Relaxed surfaces of Sc15B18F2Mg6 (P31m)

Miller indices refer to the conventional cell with roughly a = 5.5 Å, c = 21.7 Å. A slab's termination, or an adsorbate's site, needn't be the most stable one. Unless it was free, the lattice is the bulk crystal's, which may come from another functional.

A (0001) slab (18 B, 2 F, 6 Mg and 15 Sc atoms, net moment 3.6 μB), relaxed in r2SCAN with the first 24 atoms held:
41
Lattice="5.4852 0 0 -2.7426 4.7503 0 0 0 34.6664" pbc="T T F"
Sc 0 0 12.734
Sc 2.743 1.583 12.71
Sc 0 3.167 12.71
Sc 1.831 0 15.485
Sc -0.915 1.586 15.485
Sc 1.827 3.165 15.485
B 0 0 17.195
B 3.658 0 17.209
B 0.914 1.583 17.209
B 2.743 1.583 17.192
B -1.829 3.168 17.209
B 0 3.167 17.192
Sc 1.828 0 18.975
Sc -0.914 1.583 18.975
Sc 1.829 3.167 18.975
B 0 0 20.739
B 3.655 0 20.733
B 0.915 1.585 20.733
B 2.743 1.583 20.734
B -1.828 3.166 20.733
B 0 3.167 20.734
Sc 1.828 0 22.478
Sc -0.914 1.583 22.478
Sc 1.829 3.168 22.478
Mg 0 0 7.391
Mg 2.743 1.583 7.394
Mg 0 3.167 7.394
Mg 1.824 0 10.036
Mg -0.912 1.58 10.036
Mg 1.831 3.171 10.036
B 2.743 1.583 24.215
B 0 3.167 24.215
B 0 0 24.277
B 3.659 0 24.293
B 0.913 1.582 24.293
B -1.829 3.169 24.293
Sc 1.888 0 25.948
Sc -0.944 1.635 25.948
Sc 1.799 3.115 25.948
F 2.743 1.583 27.181
F 0 3.167 27.181

A (10-10) slab (54 B, 6 F, 18 Mg and 45 Sc atoms, net moment 9.1 μB), relaxed in r2SCAN with the first 41 atoms held:
123
Lattice="5.4852 0 0 0 21.69 0 0 0 27.5906" pbc="T T F"
B 0.915 1.708 12.2
B 2.743 1.695 12.2
Sc 4.57 3.474 12.2
B 0.913 5.232 12.2
B 2.743 5.238 12.2
Sc 4.57 6.978 12.2
B 0.91 8.797 12.2
B 2.743 8.771 12.2
Sc 4.584 10.427 12.2
Mg 2.743 13.639 12.2
Mg 4.544 16.261 12.2
Sc 2.743 18.924 12.2
Sc 4.573 21.675 12.2
B 0 1.692 13.784
B 3.656 1.708 13.783
Sc 1.829 3.474 13.783
B 0 5.233 13.784
B 3.657 5.232 13.785
Sc 1.829 6.978 13.783
B 0 8.727 13.784
B 3.659 8.797 13.788
Sc 1.822 10.427 13.795
F 0 11.716 13.784
Mg 0 13.762 13.784
Mg 1.842 16.261 13.761
Sc 0 18.899 13.784
Sc 1.827 21.675 13.786
B 0.914 1.708 15.368
B 2.743 1.692 15.367
Sc 4.571 3.474 15.368
B 0.915 5.232 15.366
B 2.743 5.233 15.367
Sc 4.571 6.978 15.368
B 2.743 8.727 15.367
B 0.916 8.797 15.363
Sc 4.565 10.427 15.356
F 2.743 11.716 15.367
Mg 2.743 13.762 15.367
Mg 4.584 16.261 15.39
Sc 2.743 18.899 15.367
Sc 4.57 21.675 15.365
Sc 1.882 0.177 7.319
Sc 1.818 10.24 7.339
Mg 1.912 16.371 7.264
Sc 5.223 18.881 7.251
Sc 1.845 3.481 7.398
Sc 1.834 6.993 7.394
Mg 0.075 13.75 7.378
B 3.759 1.694 7.641
B 5.412 1.67 7.632
B 3.723 8.81 7.62
B 5.395 8.828 7.615
B 3.765 5.235 7.661
B 5.39 5.24 7.66
Mg 2.776 13.719 8.837
F 2.664 11.638 8.856
Mg 4.608 16.328 8.869
Sc 2.536 18.99 8.873
B 0.942 5.24 9.043
B 2.726 5.238 9.043
Sc 4.573 21.617 9.042
B 0.946 1.712 9.054
B 2.734 1.71 9.062
Sc 4.581 3.463 9.075
Sc 4.572 7.015 9.062
B 2.726 8.717 9.061
B 0.928 8.794 9.075
Sc 4.548 10.491 9.063
Mg 1.866 16.269 10.54
Sc 5.376 18.895 10.466
B 0.004 1.684 10.638
B 3.661 1.701 10.64
Sc 1.834 3.474 10.619
B 3.664 5.235 10.639
B 5.483 5.233 10.642
Sc 1.827 6.987 10.627
B 0.006 8.736 10.641
B 3.659 8.813 10.634
Sc 1.838 10.443 10.603
F 0.061 11.731 10.612
Mg 5.469 13.782 10.551
Sc 1.828 21.657 10.592
B 0.003 1.678 16.928
B 3.66 1.694 16.926
Sc 1.831 3.468 16.946
B 3.659 5.23 16.925
B 5.483 5.233 16.924
Sc 1.825 6.987 16.941
B 0.007 8.786 16.934
B 3.654 8.821 16.942
Sc 1.855 10.463 16.973
Mg 0.023 13.607 16.968
Mg 1.825 16.291 17.006
Sc 1.829 21.647 16.97
Sc 5.377 18.899 17.098
B 0.944 1.698 18.51
B 2.732 1.698 18.503
Sc 4.579 3.45 18.489
B 0.94 5.224 18.522
B 2.721 5.226 18.52
Sc 4.567 6.997 18.49
B 2.729 8.719 18.519
B 0.932 8.789 18.497
Mg 2.828 13.724 18.535
Sc 4.572 21.608 18.52
Sc 4.573 10.493 18.599
Mg 4.604 16.276 18.65
Sc 2.532 18.951 18.705
F 2.741 11.678 18.923
B 3.757 1.678 19.923
B 5.411 1.654 19.933
B 3.761 5.219 19.901
B 5.387 5.225 19.902
B 5.398 8.72 19.953
B 3.733 8.767 19.958
Mg 0.16 13.754 20.06
Sc 1.879 0.16 20.242
Sc 1.841 3.466 20.165
Sc 1.827 6.963 20.181
Sc 1.744 10.192 20.242
F 0.313 11.801 20.318
Mg 1.943 16.308 20.293
Sc 5.245 18.865 20.313

A (11-24) slab (90 B, 10 F, 30 Mg and 75 Sc atoms, net moment 18.5 μB), relaxed in r2SCAN with the first 82 atoms held:
205
Lattice="9.5006 0 0 0 24.3065 0 0 0 27.9427" pbc="T T F"
B 0 3.843 11.997
B 3.166 3.844 11.999
B 6.335 3.844 11.999
Sc 1.583 5.814 12.026
Sc 4.75 5.813 12.025
Sc 7.918 5.814 12.026
B 0 7.827 12.032
B 3.167 7.787 12.052
B 6.334 7.787 12.052
Mg 1.583 13.518 12.227
Mg 7.917 13.518 12.227
Mg 4.75 13.409 12.282
Sc 0 19.363 12.345
Sc 3.167 19.34 12.356
Sc 6.334 19.34 12.356
Mg 1.56 16.58 12.743
Mg 4.75 16.561 12.707
Mg 7.94 16.58 12.743
Sc 0 22.643 12.737
Sc 3.165 22.642 12.734
Sc 6.336 22.642 12.734
B 1.583 0.272 12.78
B 4.75 0.274 12.779
B 7.917 0.272 12.78
B 1.587 8.264 12.838
B 4.75 8.261 12.833
B 7.913 8.264 12.838
Sc 0 10.136 12.928
Sc 3.156 10.127 12.911
Sc 6.345 10.127 12.911
F 1.583 11.693 13.151
F 7.917 11.693 13.151
B 0 0.699 13.589
B 3.168 0.699 13.588
B 6.333 0.699 13.588
Sc 1.583 2.688 13.607
Sc 4.75 2.687 13.607
Sc 7.918 2.688 13.607
B 0 4.674 13.627
B 3.167 4.67 13.629
B 6.334 4.67 13.629
B 1.585 5.082 14.446
B 4.75 5.081 14.444
B 7.916 5.082 14.446
Sc 0 7.051 14.473
Sc 3.168 7.052 14.474
Sc 6.333 7.052 14.474
B 1.583 9.025 14.5
B 7.917 9.025 14.5
B 4.75 9.065 14.48
Mg 0 14.647 14.73
Mg 3.167 14.756 14.674
Mg 6.334 14.756 14.674
Sc 1.583 20.578 14.803
Sc 4.75 20.6 14.792
Sc 7.917 20.578 14.803
B 0 1.512 15.226
B 3.167 1.51 15.227
B 6.334 1.51 15.227
Mg 0 17.799 15.154
Mg 3.19 17.817 15.19
Mg 6.311 17.817 15.19
Sc 1.586 23.88 15.181
Sc 4.75 23.881 15.184
Sc 7.915 23.88 15.181
B 0 9.498 15.28
B 3.163 9.501 15.286
B 6.338 9.501 15.286
Sc 1.594 11.365 15.358
Sc 4.75 11.374 15.375
Sc 7.906 11.365 15.358
F 3.167 12.93 15.598
F 6.334 12.93 15.598
B 1.583 1.937 16.036
B 4.75 1.937 16.037
B 7.918 1.937 16.036
Sc 0 3.925 16.054
Sc 3.167 3.926 16.055
Sc 6.333 3.926 16.055
B 1.583 5.908 16.076
B 4.75 5.912 16.074
B 7.917 5.908 16.076
Sc 0 16.849 7.365
Sc 3.161 16.83 7.388
Sc 6.339 16.83 7.388
Sc 0 20.43 7.587
Sc 3.164 20.433 7.578
Sc 6.337 20.433 7.578
Mg 1.581 14.068 7.93
Mg 4.75 14.063 7.947
Mg 7.92 14.068 7.93
B 1.583 22.054 8.122
B 4.75 22.05 8.122
B 7.917 22.054 8.122
Sc 1.583 0.24 8.685
Sc 4.75 0.237 8.687
Sc 7.917 0.24 8.685
B 0 22.532 8.767
B 3.167 22.532 8.766
B 6.334 22.532 8.766
B 0 2.101 8.975
B 3.167 2.101 8.976
B 6.333 2.101 8.976
F 3.201 9.926 9.359
F 6.3 9.926 9.359
Sc 0 4.581 9.514
Sc 3.166 4.575 9.52
Sc 6.335 4.575 9.52
B 1.583 2.574 9.564
B 4.75 2.571 9.566
B 7.918 2.574 9.564
Sc 1.582 18.164 9.72
Sc 4.75 18.203 9.693
Sc 7.918 18.164 9.72
B 1.584 6.442 9.79
B 4.75 6.428 9.795
B 7.917 6.442 9.79
Mg 3.142 11.934 9.802
Mg 6.359 11.934 9.802
Mg 0 12.017 9.88
Mg 0 15.388 10.233
Mg 3.181 15.402 10.265
Mg 6.319 15.402 10.265
B 0 6.941 10.39
B 3.168 6.889 10.418
B 6.332 6.889 10.418
Sc 1.637 8.791 10.369
Sc 4.75 8.773 10.354
Sc 7.864 8.791 10.369
Sc 1.583 21.395 10.362
Sc 4.75 21.398 10.368
Sc 7.918 21.395 10.362
B 0 23.367 10.358
B 3.166 23.366 10.358
B 6.334 23.366 10.358
Sc 0 1.432 11.213
Sc 3.167 1.432 11.213
Sc 6.334 1.432 11.213
B 1.582 3.459 11.193
B 4.75 3.458 11.194
B 7.919 3.459 11.193
B 1.583 23.785 11.155
B 4.75 23.784 11.157
B 7.918 23.785 11.155
B 0 6.286 16.884
B 3.166 6.287 16.884
B 6.335 6.287 16.884
Sc 1.581 8.31 16.87
Sc 4.75 8.311 16.867
Sc 7.92 8.31 16.87
B 0 10.286 16.914
B 3.167 10.252 16.936
B 6.333 10.252 16.936
Mg 1.584 15.949 17.144
Mg 7.916 15.949 17.144
Mg 4.75 15.854 17.24
Sc 0 21.865 17.29
Sc 3.169 21.866 17.287
Sc 6.332 21.866 17.287
Sc 0 0.936 17.637
Sc 3.166 0.935 17.638
Sc 6.334 0.935 17.638
B 1.583 2.818 17.685
B 4.75 2.819 17.683
B 7.917 2.818 17.685
B 1.585 10.721 17.709
B 4.75 10.713 17.701
B 7.915 10.721 17.709
Mg 1.568 19.06 17.715
Mg 7.932 19.06 17.715
Sc 0 12.635 17.762
Sc 3.148 12.628 17.758
Sc 6.352 12.628 17.758
Mg 4.75 19.017 17.774
F 1.559 14.186 18.229
F 7.942 14.186 18.229
B 0 3.287 18.287
B 3.167 3.288 18.285
B 6.334 3.288 18.285
B 0 7.171 18.506
B 3.167 7.168 18.508
B 6.334 7.168 18.508
Sc 1.583 5.168 18.554
Sc 4.75 5.169 18.553
Sc 7.917 5.168 18.554
B 1.585 7.642 19.101
B 4.75 7.641 19.102
B 7.916 7.642 19.101
B 1.576 11.477 19.34
B 4.75 11.524 19.297
B 7.924 11.477 19.34
Sc 0 9.496 19.396
Sc 3.166 9.494 19.394
Sc 6.334 9.494 19.394
Mg 3.137 16.796 19.708
Mg 6.363 16.796 19.708
Mg 0 17.076 19.664
B 0 11.989 19.972
B 3.159 11.974 19.968
B 6.342 11.974 19.968
Sc 1.64 13.624 20.4
Sc 7.86 13.624 20.4
Sc 4.75 13.593 20.459
F 3.203 15.111 20.895
F 6.298 15.111 20.895

A (2-1-13) slab (72 B, 8 F, 24 Mg and 60 Sc atoms, net moment 9.8 μB), relaxed in r2SCAN with the first 82 atoms held:
164
Lattice="9.5006 0 0 4.7503 23.1981 0 0 0 26.5902" pbc="T T F"
B 9.501 6.93 11.147
B 3.163 6.927 11.154
B 6.338 6.927 11.154
B 6.333 22.526 11.201
B 9.501 22.525 11.202
B 12.668 22.526 11.201
F 7.917 9.982 11.332
F 11.084 9.982 11.332
Sc 6.334 17.67 11.315
Sc 9.501 17.694 11.324
Sc 12.667 17.67 11.315
Sc 1.583 4.903 11.361
Sc 4.75 4.903 11.36
Sc 7.918 4.903 11.361
Sc 4.75 20.589 11.447
Sc 7.915 20.59 11.444
Sc 11.086 20.59 11.444
B 3.167 2.948 11.597
B 6.334 2.948 11.597
B 9.501 2.952 11.599
Mg 4.75 11.78 12.014
Mg 7.917 11.895 12.058
Mg 11.084 11.895 12.058
Mg 3.19 14.551 12.102
Mg 6.311 14.551 12.102
Mg 9.501 14.565 12.064
B 1.585 2.622 12.452
B 4.75 2.623 12.45
B 7.916 2.622 12.452
Sc 4.75 8.124 12.596
Sc 7.906 8.13 12.579
Sc 11.095 8.13 12.579
Sc 3.167 0.654 12.683
Sc 6.333 0.654 12.683
Sc 9.501 0.655 12.682
B 3.167 6.214 12.836
B 6.334 6.214 12.836
B 9.501 6.256 12.852
B 6.334 21.862 12.905
B 9.501 21.864 12.906
B 12.667 21.862 12.905
B 1.587 5.955 13.718
B 4.75 5.957 13.712
B 7.913 5.955 13.718
B 4.75 21.552 13.767
B 7.918 21.553 13.765
B 11.083 21.553 13.765
Sc 3.168 3.93 13.926
Sc 6.333 3.93 13.926
Sc 9.501 3.93 13.924
F 3.167 9.009 13.896
F 6.334 9.009 13.896
Sc 4.75 16.721 13.888
Sc 7.917 16.698 13.88
Sc 11.084 16.698 13.88
Sc 6.336 19.618 14.008
Sc 9.501 19.616 14.012
Sc 12.665 19.618 14.008
B 1.583 1.975 14.161
B 4.75 1.98 14.163
B 7.917 1.975 14.161
Mg 9.501 10.807 14.578
Mg 3.167 10.922 14.622
Mg 6.334 10.922 14.622
Mg 4.75 13.592 14.629
Mg 7.94 13.578 14.666
Mg 11.061 13.578 14.666
B 3.166 1.649 15.016
B 6.335 1.649 15.016
B 9.501 1.65 15.014
Sc 3.156 7.158 15.143
Sc 6.345 7.158 15.143
Sc 9.501 7.151 15.16
Sc 6.333 22.88 15.247
Sc 9.501 22.88 15.246
Sc 12.668 22.88 15.247
B 1.583 5.241 15.4
B 7.917 5.241 15.4
B 4.75 5.283 15.416
B 4.75 20.892 15.471
B 7.917 20.889 15.47
B 11.084 20.889 15.47
F 3.158 10.436 5.854
F 6.342 10.436 5.854
Sc 7.788 9.646 7.047
Sc 11.213 9.646 7.047
Sc 4.75 9.654 6.995
B 9.501 8.253 7.891
B 3.178 8.2 7.961
B 6.322 8.2 7.961
B 4.75 7.841 8.647
B 7.916 7.859 8.645
B 11.085 7.859 8.645
Sc 3.166 5.833 8.744
Sc 6.335 5.833 8.744
Sc 9.501 5.826 8.723
Mg 9.501 12.497 9.142
B 1.582 4.016 9.209
B 4.75 4.016 9.219
B 7.918 4.016 9.209
Mg 3.181 12.47 9.237
Mg 6.32 12.47 9.237
Mg 4.75 15.307 9.54
Mg 7.916 15.323 9.538
Mg 11.086 15.323 9.538
B 3.165 3.616 9.872
B 6.335 3.616 9.872
B 9.501 3.614 9.866
Sc 9.501 9.123 10.031
Sc 1.584 1.593 10.076
Sc 4.75 1.592 10.072
Sc 7.917 1.593 10.076
Sc 3.177 9.169 10.059
Sc 6.324 9.169 10.059
B 1.577 7.172 10.277
B 4.75 7.222 10.309
B 7.923 7.172 10.277
B 4.75 22.945 10.549
B 7.917 22.947 10.546
B 11.084 22.947 10.546
B 3.163 4.843 16.058
B 6.338 4.843 16.058
B 9.501 4.843 16.056
F 7.933 8.176 16.325
F 11.068 8.176 16.325
B 6.333 20.612 16.32
B 9.501 20.609 16.318
B 12.668 20.612 16.32
Sc 1.583 3.006 16.529
Sc 4.75 3.005 16.533
Sc 7.917 3.006 16.529
Sc 9.501 15.636 16.518
Sc 6.337 15.701 16.474
Sc 12.664 15.701 16.474
Sc 4.75 18.617 16.603
Sc 7.92 18.616 16.596
Sc 11.081 18.616 16.596
B 3.167 1 16.737
B 6.334 1 16.737
B 9.501 0.999 16.738
Mg 7.876 10.007 17.106
Mg 11.125 10.007 17.106
Mg 4.75 10.114 17.161
B 1.583 0.603 17.389
B 4.75 0.601 17.389
B 7.917 0.603 17.389
Mg 9.501 12.655 17.44
Mg 3.171 12.779 17.464
Mg 6.33 12.779 17.464
Sc 4.75 21.992 17.867
Sc 7.917 21.992 17.868
Sc 11.084 21.992 17.868
B 6.334 19.994 17.989
B 9.501 19.998 17.989
B 12.668 19.994 17.989
B 4.75 19.649 18.706
B 7.919 19.648 18.697
B 11.082 19.648 18.697
Sc 4.75 15.27 19.028
Sc 7.893 15.279 19.049
Sc 11.108 15.279 19.049
Sc 9.501 18.184 19.54
Sc 6.341 18.202 19.561
Sc 12.66 18.202 19.561

A (2-1-11) slab (72 B, 8 F, 24 Mg and 60 Sc atoms, net moment 10.6 μB), relaxed in r2SCAN with the first 73 atoms held:
164
Lattice="9.5006 0 0 4.7503 21.8627 0 0 0 28.19" pbc="T T F"
F 3.167 10.935 11.673
F 6.334 10.935 11.673
B 1.585 4.388 11.767
B 4.75 4.388 11.765
B 7.916 4.388 11.767
Mg 9.501 12.844 11.914
Mg 3.167 12.965 11.93
Mg 6.334 12.965 11.93
Sc 4.75 20.93 12.018
Sc 7.915 20.93 12.014
Sc 11.086 20.93 12.014
B 4.75 7.925 12.209
B 7.913 7.924 12.216
B 11.088 7.924 12.216
Sc 3.167 2.529 12.453
Sc 6.333 2.529 12.453
Sc 9.501 2.529 12.453
Sc 6.334 18.062 12.574
Sc 9.501 18.086 12.577
Sc 12.667 18.062 12.574
Sc 3.168 6.005 12.893
Sc 6.333 6.005 12.893
Sc 9.501 6.005 12.892
B 1.583 0.646 13.137
B 4.75 0.649 13.137
B 7.917 0.646 13.137
Sc 3.156 9.428 13.319
Sc 6.345 9.428 13.319
Sc 9.501 9.426 13.338
B 1.583 4.16 13.581
B 4.75 4.165 13.581
B 7.917 4.16 13.581
B 3.168 0.548 14.045
B 6.333 0.548 14.045
B 9.501 0.548 14.046
B 7.917 7.626 14.019
B 11.084 7.626 14.019
B 4.75 7.67 14.025
Mg 9.501 15.218 14.031
Mg 6.311 15.213 14.07
Mg 12.691 15.213 14.07
F 7.917 10.591 14.394
F 11.084 10.591 14.394
B 3.166 4.044 14.488
B 6.335 4.044 14.488
B 9.501 4.044 14.486
Mg 4.75 12.5 14.635
Mg 7.917 12.621 14.651
Mg 11.084 12.621 14.651
Sc 6.336 20.586 14.735
Sc 9.501 20.586 14.739
Sc 12.665 20.586 14.735
B 3.163 7.58 14.937
B 6.338 7.58 14.937
B 9.501 7.581 14.93
Sc 1.583 2.185 15.174
Sc 4.75 2.185 15.173
Sc 7.918 2.185 15.174
Sc 4.75 17.742 15.298
Sc 7.917 17.718 15.295
Sc 11.084 17.718 15.295
Sc 1.583 5.661 15.614
Sc 4.75 5.661 15.613
Sc 7.918 5.661 15.614
B 3.167 0.302 15.857
B 6.334 0.302 15.857
B 9.501 0.305 15.858
Sc 7.906 9.084 16.04
Sc 11.095 9.084 16.04
Sc 4.75 9.082 16.059
B 3.167 3.816 16.302
B 6.334 3.816 16.302
B 9.501 3.821 16.302
Sc 3.166 6.658 7.537
Sc 6.335 6.658 7.537
Sc 9.501 6.656 7.536
B 1.583 4.986 8.339
B 4.75 4.986 8.339
B 7.918 4.986 8.339
B 4.75 8.124 8.73
B 7.92 8.108 8.726
B 11.081 8.108 8.726
B 3.166 4.737 9.054
B 6.334 4.737 9.054
B 9.501 4.732 9.052
B 3.163 8.201 9.473
B 6.338 8.201 9.473
B 9.501 8.18 9.471
Sc 1.584 2.813 9.695
Sc 4.75 2.813 9.694
Sc 7.917 2.813 9.695
Sc 1.582 6.324 10.287
Sc 4.75 6.319 10.281
Sc 7.919 6.324 10.287
B 3.167 1.146 10.579
B 6.334 1.146 10.579
B 9.501 1.145 10.582
Sc 4.75 9.672 10.596
Sc 7.918 9.723 10.569
Sc 11.083 9.723 10.569
B 3.167 4.453 10.885
B 6.334 4.453 10.885
B 9.501 4.457 10.885
B 1.583 0.901 11.302
B 4.75 0.901 11.301
B 7.917 0.901 11.302
B 3.163 7.973 11.33
B 6.338 7.973 11.33
B 9.501 8.02 11.328
Mg 4.75 15.534 11.265
Mg 7.929 15.541 11.322
Mg 11.073 15.541 11.322
B 3.171 7.306 16.723
B 6.33 7.306 16.723
B 9.501 7.369 16.719
B 1.584 0.205 16.754
B 4.75 0.201 16.755
B 7.916 0.205 16.754
Mg 4.75 14.894 16.885
Mg 7.939 14.888 16.904
Mg 11.062 14.888 16.904
B 1.583 3.574 17.032
B 4.75 3.574 17.03
B 7.917 3.574 17.032
F 3.186 10.167 17.256
F 6.315 10.167 17.256
Mg 9.501 12.08 17.37
Mg 3.161 12.221 17.368
Mg 6.339 12.221 17.368
Sc 4.75 20.227 17.416
Sc 7.917 20.214 17.42
Sc 11.085 20.214 17.42
B 4.75 7.376 17.541
B 7.909 7.367 17.53
B 11.093 7.367 17.53
Sc 3.166 1.933 17.904
Sc 6.334 1.933 17.904
Sc 9.501 1.936 17.904
Sc 6.327 17.434 18.242
Sc 12.675 17.434 18.242
Sc 9.501 17.39 18.317
B 6.334 21.838 18.532
B 9.501 21.832 18.532
B 12.667 21.838 18.532
Sc 3.112 8.517 18.78
Sc 6.388 8.517 18.78
Sc 9.501 8.461 18.818
B 0 0.001 19.332
B 7.918 21.857 19.33
B 11.084 21.857 19.33
Mg 9.501 14.308 19.628
Mg 3.16 14.474 19.663
Mg 6.34 14.474 19.663
F 7.949 9.512 20.009
F 11.052 9.512 20.009
Mg 7.882 11.565 20.002
Mg 11.119 11.565 20.002
Mg 4.75 11.809 20.101
Sc 4.75 19.546 20.341
Sc 7.916 19.547 20.346
Sc 11.085 19.547 20.346
Sc 1.586 0.299 20.931
Sc 4.75 0.301 20.931
Sc 7.915 0.299 20.931

A (11-22) slab (72 B, 8 F, 24 Mg and 60 Sc atoms, net moment 16.3 μB), relaxed in r2SCAN with the first 67 atoms held:
164
Lattice="9.5006 0 0 0 22.3728 0 0 0 26.6063" pbc="T T F"
F 3.167 12.703 11.18
F 6.334 12.703 11.18
Sc 1.583 7.885 11.455
Sc 4.75 7.885 11.454
Sc 7.918 7.885 11.455
Mg 0 17.551 11.812
B 0 2.553 11.862
B 3.168 2.552 11.86
B 6.333 2.552 11.86
B 0 9.848 11.902
B 3.167 9.805 11.912
B 6.334 9.805 11.912
Mg 3.19 17.561 11.851
Mg 6.311 17.561 11.851
Sc 1.583 20.339 12.077
Sc 7.917 20.339 12.077
Sc 4.75 20.364 12.071
Sc 1.583 4.489 12.314
Sc 4.75 4.489 12.313
Sc 7.918 4.489 12.314
B 0 6.423 12.768
B 3.167 6.418 12.769
B 6.334 6.418 12.769
B 1.587 10.098 12.784
B 4.75 10.096 12.777
B 7.913 10.098 12.784
Sc 1.586 1.106 13.168
Sc 4.75 1.106 13.172
Sc 7.915 1.106 13.168
Sc 0 11.905 13.28
Sc 3.156 11.901 13.262
Sc 6.345 11.901 13.262
Mg 1.583 15.359 13.337
Mg 7.917 15.359 13.337
Mg 4.75 15.24 13.367
B 0 2.988 13.637
B 3.167 2.985 13.637
B 6.334 2.985 13.637
B 1.585 6.641 13.656
B 4.75 6.641 13.654
B 7.916 6.641 13.656
F 1.583 13.376 13.839
F 7.917 13.376 13.839
Sc 0 8.557 14.113
Sc 3.168 8.558 14.114
Sc 6.333 8.558 14.114
B 1.583 3.225 14.519
B 4.75 3.225 14.52
B 7.918 3.225 14.519
Mg 1.56 18.233 14.51
Mg 4.75 18.223 14.471
Mg 7.94 18.233 14.51
B 1.583 10.478 14.571
B 4.75 10.521 14.56
B 7.917 10.478 14.571
Sc 0 21.036 14.73
Sc 3.167 21.012 14.736
Sc 6.334 21.012 14.736
Sc 0 5.161 14.972
Sc 3.167 5.161 14.973
Sc 6.333 5.161 14.973
B 1.583 7.091 15.428
B 4.75 7.096 15.427
B 7.917 7.091 15.428
B 0 10.769 15.436
B 3.163 10.77 15.443
B 6.338 10.77 15.443
Sc 1.585 0.025 7.724
Sc 4.75 0.024 7.728
Sc 7.915 0.025 7.724
B 0 5.289 7.833
B 3.167 5.294 7.832
B 6.334 5.294 7.832
B 1.583 5.391 8.258
B 4.75 5.395 8.257
B 7.917 5.391 8.258
B 0 1.446 8.575
B 3.167 1.452 8.572
B 6.334 1.452 8.572
Sc 0 7.478 8.761
Sc 3.167 7.478 8.766
Sc 6.334 7.478 8.766
Mg 4.75 16.873 9.132
Mg 1.563 16.886 9.166
Mg 7.937 16.886 9.166
B 1.584 1.784 9.3
B 4.75 1.784 9.299
B 7.917 1.784 9.3
Sc 0 19.725 9.32
Sc 3.176 19.681 9.334
Sc 6.325 19.681 9.334
B 1.58 9.129 9.459
B 4.75 9.149 9.461
B 7.921 9.129 9.459
Sc 0 3.717 9.626
Sc 3.166 3.721 9.624
Sc 6.334 3.721 9.624
B 1.582 5.774 10.1
B 4.75 5.774 10.099
B 7.919 5.774 10.1
B 0 9.402 10.168
B 3.161 9.43 10.163
B 6.339 9.43 10.163
Sc 0 0.332 10.629
Sc 3.166 0.332 10.618
Sc 6.335 0.332 10.618
Sc 1.573 11.227 10.612
Sc 7.928 11.227 10.612
Mg 0 14.459 10.578
Sc 4.75 11.191 10.662
Mg 3.138 14.699 10.657
Mg 6.362 14.699 10.657
B 1.584 2.304 11.01
B 4.75 2.305 11.01
B 7.917 2.304 11.01
B 0 5.971 10.961
B 3.167 5.977 10.96
B 6.334 5.977 10.96
Sc 0 1.86 15.923
Sc 3.166 1.857 15.924
Sc 6.335 1.857 15.924
Sc 1.6 12.63 15.893
Sc 4.75 12.627 15.896
Sc 7.901 12.63 15.893
Mg 3.161 15.976 15.998
Mg 6.34 15.976 15.998
Mg 0 15.847 16.071
B 1.583 3.738 16.306
B 4.75 3.739 16.305
B 7.917 3.738 16.306
B 0 7.309 16.262
B 3.166 7.308 16.263
B 6.335 7.308 16.263
F 3.194 14.031 16.68
F 6.307 14.031 16.68
Sc 1.582 9.239 16.789
Sc 4.75 9.242 16.792
Sc 7.918 9.239 16.789
B 0 4.083 17.019
B 3.167 4.082 17.02
B 6.334 4.082 17.02
B 0 11.21 17.163
B 3.173 11.151 17.197
B 6.327 11.151 17.197
Mg 0 18.75 17.306
Mg 3.186 18.81 17.268
Mg 6.315 18.81 17.268
Sc 1.585 21.564 17.357
Sc 4.75 21.57 17.383
Sc 7.916 21.564 17.357
Sc 1.584 5.798 17.585
Sc 4.75 5.799 17.586
Sc 7.917 5.798 17.585
B 1.592 11.508 17.909
B 4.75 11.52 17.917
B 7.909 11.508 17.909
Sc 0 12.989 18.728
Sc 3.114 13.028 18.686
Sc 6.387 13.028 18.686
Mg 1.614 16.267 18.706
Mg 7.887 16.267 18.706
Mg 4.75 16.489 18.733
F 1.544 14.37 19.494
F 7.956 14.37 19.494
